Relaxed structures: AgZnGaTe3

In AgZnGaTe3, a fraction x of the Ga atoms was replaced by Al. Every composition used one cell of 24 atoms with 4 of these sites, and the atoms and the lattice relaxed.

AgZnGaTe3 (P1), relaxed in HSE06:
24
Lattice="-2.7075 -4.3654 5.7128 -7.3044 6.5472 0.029 -4.5978 -6.5475 -5.6831" pbc="T T T"
Te -5.308 -4.364 -4.141
Ga -7.875 -4.366 -3.847
Te -8.642 -6.549 -2.453
Te -8.642 -2.184 -2.453
Te -8.642 2.181 -2.453
Zn -3.969 -4.365 -1.879
Zn -3.968 0 -1.879
Zn -11.273 -2.183 -1.85
Te -4.543 -6.548 -0.467
Te -4.543 -2.183 -0.467
Te -4.542 2.182 -0.468
Te -11.847 -4.366 -0.438
Ag -7.304 -6.547 0.011
Ag -7.303 -2.181 0.011
Ag -7.303 2.184 0.011
Te -8.015 -4.364 1.572
Te -8.015 0.001 1.572
Te -8.015 4.366 1.572
Ga -3.278 -2.184 1.836
Ga -10.583 -4.366 1.866
Ga -10.582 -0.001 1.865
Te -4.045 -4.366 3.23
Zn -6.676 -0.001 3.834
Ag -10.01 2.183 5.723

AgZnGaTe3 (P1), relaxed in PBEsol:
24
Lattice="-2.6576 -4.3345 5.615 -7.2085 6.4993 0.009 -4.5531 -6.5001 -5.6038" pbc="T T T"
Te -5.22 -4.331 -4.113
Ga -7.786 -4.336 -3.803
Te -8.536 -6.503 -2.399
Te -8.535 -2.169 -2.399
Te -8.535 2.164 -2.4
Zn -3.922 -4.335 -1.86
Zn -11.131 -2.17 -1.851
Zn -3.921 -0.002 -1.861
Te -4.512 -6.502 -0.49
Te -11.721 -4.337 -0.48
Te -4.511 -2.169 -0.49
Te -4.511 2.165 -0.491
Ag -7.21 -6.497 -0.002
Ag -7.209 -2.164 -0.002
Ag -7.209 2.17 -0.003
Te -7.877 -4.332 1.501
Te -7.877 0.002 1.501
Te -7.876 4.335 1.5
Ga -10.443 -4.337 1.811
Ga -3.233 -2.169 1.801
Ga -10.442 -0.003 1.811
Te -3.983 -4.336 3.206
Zn -6.578 -0.003 3.754
Ag -2.657 -4.331 5.603

AgZnGaTe3 (P1), relaxed in r2SCAN:
24
Lattice="-2.6962 -4.3538 5.6922 -7.2792 6.5297 0.0261 -4.5843 -6.5303 -5.6654" pbc="T T T"
Te -5.283 -4.352 -4.128
Ga -7.852 -4.355 -3.836
Te -8.62 -6.532 -2.436
Te -8.62 -2.178 -2.436
Te -8.62 2.175 -2.436
Zn -3.956 -4.354 -1.874
Zn -3.956 -0.001 -1.874
Zn -11.236 -2.178 -1.848
Te -4.53 -6.531 -0.477
Te -11.81 -4.355 -0.451
Te -4.53 -2.178 -0.477
Te -4.529 2.176 -0.477
Ag -7.276 -6.528 0.005
Ag -7.275 -2.175 0.005
Ag -7.275 2.178 0.005
Te -7.979 -4.352 1.564
Te -7.979 0.001 1.563
Te -7.978 4.354 1.563
Ga -3.268 -2.178 1.83
Ga -10.548 -4.355 1.856
Ga -10.547 -0.002 1.856
Te -4.036 -4.355 3.23
Zn -6.652 -0.001 3.818
Ag -9.971 2.178 5.697

Ag4Zn4AlGa3Te12 (P1), relaxed in PBEsol:
24
Lattice="-2.6604 -4.3325 5.6175 -7.212 6.4973 0.0116 -4.5529 -6.4977 -5.6045" pbc="T T T"
Te -5.217 -4.327 -4.114
Ga -7.783 -4.338 -3.81
Te -8.539 -6.498 -2.401
Te -8.545 -2.172 -2.403
Te -8.54 2.167 -2.4
Zn -3.927 -4.331 -1.856
Zn -11.143 -2.167 -1.844
Te -4.517 -6.498 -0.487
Te -11.716 -4.335 -0.468
Te -4.515 -2.165 -0.489
Te -4.51 2.162 -0.496
Ag -7.217 -6.491 -0.003
Ag -7.214 -2.167 -0.004
Ag -7.205 2.167 0.001
Te -7.894 -4.33 1.513
Te -7.879 -0.002 1.499
Te -7.88 4.333 1.504
Al -10.455 -4.335 1.831
Ga -3.234 -2.168 1.8
Ga -10.443 0.005 1.811
Te -3.978 -4.333 3.211
Zn -6.574 -4.337 3.753
Zn -6.584 -0.001 3.753
Ag -9.866 2.167 5.622

Ag4Zn4AlGa3Te12 (P1), relaxed in r2SCAN:
24
Lattice="-2.6983 -4.3527 5.6937 -7.2827 6.5285 0.0277 -4.5848 -6.5286 -5.6655" pbc="T T T"
Te -5.281 -4.349 -4.129
Ga -7.849 -4.358 -3.842
Te -8.624 -6.528 -2.439
Te -8.629 -2.18 -2.442
Te -8.625 2.176 -2.439
Zn -3.961 -4.351 -1.87
Zn -11.248 -2.178 -1.843
Te -4.534 -6.528 -0.475
Te -4.533 -2.175 -0.476
Te -4.527 2.173 -0.482
Te -11.804 -4.355 -0.438
Ag -7.282 -6.521 0.004
Ag -7.279 -2.179 0.004
Ag -7.272 2.177 0.009
Te -7.999 -4.351 1.575
Te -7.98 -0.002 1.561
Te -7.982 4.353 1.565
Ga -3.268 -2.177 1.829
Al -10.562 -4.354 1.875
Ga -10.548 0.005 1.856
Te -4.032 -4.353 3.233
Zn -6.648 -4.357 3.813
Zn -6.657 0 3.816
Ag -9.972 2.177 5.704

Ag2Zn2AlGaTe6 (P1), relaxed in PBEsol:
24
Lattice="-2.6632 -4.3318 5.6204 -7.2159 6.4966 0.0137 -4.5533 -6.4966 -5.6053" pbc="T T T"
Te -5.217 -4.33 -4.118
Ga -7.781 -4.33 -3.813
Te -8.545 -6.493 -2.403
Te -8.541 -2.17 -2.398
Te -8.545 2.169 -2.403
Zn -3.929 -4.329 -1.859
Zn -3.923 -0.004 -1.861
Zn -11.139 -2.17 -1.847
Te -4.515 -6.499 -0.493
Te -11.724 -4.332 -0.464
Te -4.508 -2.166 -0.478
Te -4.515 2.164 -0.493
Ag -7.215 -6.492 0
Ag -7.213 -2.169 0.004
Ag -7.214 2.171 -0.001
Te -7.898 -4.331 1.517
Te -7.88 0.001 1.502
Te -7.898 4.332 1.516
Al -10.46 -4.334 1.833
Al -3.243 -2.168 1.818
Ga -10.444 0.001 1.807
Te -3.988 -4.336 3.208
Zn -6.592 0.002 3.761
Ag -9.876 2.162 5.624

Ag2Zn2AlGaTe6 (P1), relaxed in r2SCAN:
24
Lattice="-2.7015 -4.3512 5.6973 -7.2857 6.5263 0.0304 -4.5846 -6.5264 -5.6664" pbc="T T T"
Te -5.279 -4.35 -4.133
Ga -7.847 -4.35 -3.844
Te -8.628 -6.525 -2.44
Te -8.625 -2.178 -2.437
Te -8.628 2.177 -2.441
Zn -3.963 -4.348 -1.872
Zn -3.959 -0.005 -1.877
Zn -11.245 -2.18 -1.846
Te -4.532 -6.528 -0.48
Te -4.524 -2.176 -0.465
Te -4.532 2.174 -0.48
Te -11.81 -4.351 -0.434
Ag -7.278 -6.52 0.009
Ag -7.277 -2.179 0.011
Ag -7.278 2.182 0.008
Te -8.003 -4.35 1.578
Te -7.98 0.001 1.564
Te -8.003 4.352 1.578
Al -3.28 -2.177 1.847
Al -10.566 -4.353 1.878
Ga -10.549 0.001 1.853
Te -4.041 -4.354 3.23
Zn -6.664 0.003 3.825
Ag -9.979 2.172 5.708

Ag4Zn4Al3GaTe12 (P1), relaxed in PBEsol:
24
Lattice="-2.6658 -4.3305 5.6224 -7.2184 6.4947 0.0159 -4.5534 -6.495 -5.6055" pbc="T T T"
Te -5.231 -4.328 -4.108
Al -7.791 -4.33 -3.794
Te -8.554 -6.496 -2.406
Te -8.546 -2.168 -2.399
Te -8.539 2.169 -2.399
Zn -3.92 -4.331 -1.864
Zn -3.925 -0.003 -1.865
Zn -11.148 -2.168 -1.84
Te -4.519 -6.494 -0.492
Te -11.732 -4.329 -0.46
Te -4.506 -2.167 -0.484
Te -4.507 2.162 -0.483
Ag -7.218 -6.493 0
Ag -7.209 -2.169 0.008
Ag -7.212 2.17 0.006
Te -7.9 -4.332 1.514
Te -7.883 0 1.504
Te -7.898 4.333 1.517
Al -10.46 -4.328 1.833
Al -3.241 -2.171 1.812
Ga -10.447 0 1.807
Te -3.99 -4.334 3.205
Zn -6.605 0.002 3.767
Ag -2.667 -4.328 5.608

Ag4Zn4Al3GaTe12 (P1), relaxed in r2SCAN:
24
Lattice="-2.7036 -4.3502 5.6983 -7.2881 6.525 0.0322 -4.5848 -6.5251 -5.6658" pbc="T T T"
Te -5.297 -4.349 -4.123
Al -7.859 -4.351 -3.825
Te -8.636 -6.526 -2.445
Te -8.629 -2.178 -2.44
Te -8.624 2.177 -2.437
Zn -3.956 -4.35 -1.879
Zn -3.961 -0.003 -1.879
Zn -11.253 -2.178 -1.84
Te -4.534 -6.524 -0.479
Te -4.522 -2.177 -0.47
Te -4.522 2.172 -0.468
Te -11.816 -4.349 -0.43
Ag -7.28 -6.524 0.009
Ag -7.272 -2.179 0.014
Ag -7.276 2.181 0.013
Te -8.004 -4.352 1.576
Te -7.983 0.001 1.565
Te -8.002 4.353 1.579
Al -3.277 -2.18 1.842
Al -10.566 -4.348 1.878
Ga -10.551 0 1.853
Te -4.043 -4.351 3.227
Zn -6.676 0.002 3.83
Ag -9.987 2.177 5.708

AgZnAlTe3 (P1), relaxed in HSE06:
24
Lattice="-2.7134 -4.3578 5.7151 -7.3077 6.5363 0.0354 -4.5946 -6.5364 -5.6793" pbc="T T T"
Te -5.319 -4.357 -4.132
Al -7.876 -4.358 -3.835
Te -8.643 -6.537 -2.459
Te -8.643 -2.179 -2.459
Te -8.642 2.178 -2.459
Zn -3.973 -4.358 -1.878
Zn -3.973 0 -1.878
Zn -11.281 -2.179 -1.842
Te -4.534 -6.537 -0.457
Te -4.533 -2.179 -0.457
Te -4.533 2.178 -0.457
Te -11.841 -4.358 -0.421
Ag -7.301 -6.536 0.017
Ag -7.3 -2.178 0.017
Ag -7.3 2.18 0.017
Te -8.032 -4.357 1.583
Te -8.032 0 1.583
Te -8.032 4.358 1.583
Al -3.282 -2.179 1.844
Al -10.589 -4.358 1.88
Al -10.589 -0.001 1.88
Te -4.048 -4.358 3.22
Zn -6.686 -0.001 3.837
Ag -10.014 2.179 5.732

AgZnAlTe3 (P1), relaxed in PBEsol:
24
Lattice="-2.6684 -4.3294 5.6245 -7.2209 6.493 0.018 -4.5534 -6.4932 -5.6055" pbc="T T T"
Te -5.232 -4.328 -4.109
Al -7.792 -4.33 -3.795
Te -8.548 -6.494 -2.402
Te -8.548 -2.165 -2.402
Te -8.548 2.164 -2.402
Zn -3.931 -4.33 -1.86
Zn -3.931 -0.001 -1.86
Zn -11.152 -2.165 -1.841
Te -4.511 -6.494 -0.481
Te -11.732 -4.33 -0.463
Te -4.51 -2.165 -0.481
Te -4.51 2.164 -0.481
Ag -7.216 -6.492 0.006
Ag -7.215 -2.163 0.006
Ag -7.215 2.165 0.006
Te -7.9 -4.328 1.516
Te -7.9 0.001 1.515
Te -7.899 4.329 1.515
Al -10.46 -4.33 1.829
Al -3.239 -2.165 1.811
Al -10.46 -0.001 1.829
Te -3.995 -4.33 3.204
Zn -6.599 -0.001 3.764
Ag -9.883 2.165 5.63

AgZnAlTe3 (P1), relaxed in r2SCAN:
24
Lattice="-2.7058 -4.3493 5.6993 -7.2905 6.5236 0.0339 -4.585 -6.5238 -5.6653" pbc="T T T"
Te -5.298 -4.348 -4.123
Al -7.86 -4.35 -3.825
Te -8.631 -6.524 -2.442
Te -8.631 -2.175 -2.442
Te -8.631 2.174 -2.442
Zn -3.966 -4.35 -1.874
Zn -3.966 0 -1.875
Zn -11.257 -2.175 -1.841
Te -4.525 -6.524 -0.468
Te -4.525 -2.175 -0.468
Te -4.525 2.174 -0.468
Te -11.816 -4.35 -0.434
Ag -7.278 -6.523 0.013
Ag -7.278 -2.174 0.013
Ag -7.278 2.176 0.013
Te -8.004 -4.349 1.576
Te -8.003 0.001 1.576
Te -8.003 4.35 1.576
Al -3.275 -2.175 1.84
Al -10.566 -4.35 1.874
Al -10.565 -0.001 1.874
Te -4.047 -4.35 3.224
Zn -6.672 -0.001 3.825
Ag -9.984 2.176 5.713
